Relaxed point defects in BeZnTe2 (Pna21)

Each is one defect in a periodic cell, named by the atoms that it adds and removes. Nearby atoms may have rearranged, and its site needn't be the most stable one. Unless it was free, the lattice is the bulk crystal's, which may come from another functional.

One interstitial H atom (Be8HTe16Zn8), relaxed in r2SCAN+rVV10 with the lattice free:
33
Lattice="-7.1771 0.0196 -6.8795 7.1237 -0.0916 -6.8227 0.0908 -8.1929 6.807" pbc="T T T"
Be -0.632 -1.087 -10.339
Te 2.992 -3.261 -7.887
Te -0.643 -0.974 -7.886
Te -0.743 -5.28 -7.667
Be 0.553 -7.226 -6.863
Zn 0.552 -3.103 -6.918
Zn 4.098 -1.09 -6.944
Zn -3.1 -1.044 -6.855
Te 0.489 -7.274 -4.428
Te -3.205 -5.17 -4.446
Te 4.074 -5.162 -4.44
Te 0.679 -3.052 -4.293
Te -6.506 -2.95 -4.289
Te 4.261 -1.255 -4.318
Te -2.921 -1.185 -4.278
Zn 2.96 -7.379 -3.529
Zn -0.748 -5.139 -3.504
Be 3.003 -3.218 -3.517
Be -4.184 -3.127 -3.53
Be 0.513 -0.944 -3.136
H 1.822 -0.851 -2.638
Te 3.033 -3.234 -1.042
Te -0.536 -0.904 -0.967
Te 2.869 -7.141 -0.891
Te -0.708 -5.199 -0.88
Te -4.249 -7.033 -0.813
Be 0.533 -7.187 -0.164
Be -3.008 -5.1 -0.065
Be 4.092 -5.195 -0.025
Zn 0.607 -3.072 -0.039
Te 0.388 -7.192 2.268
Zn -0.641 -5.083 3.413
Zn 2.768 -7.585 3.491
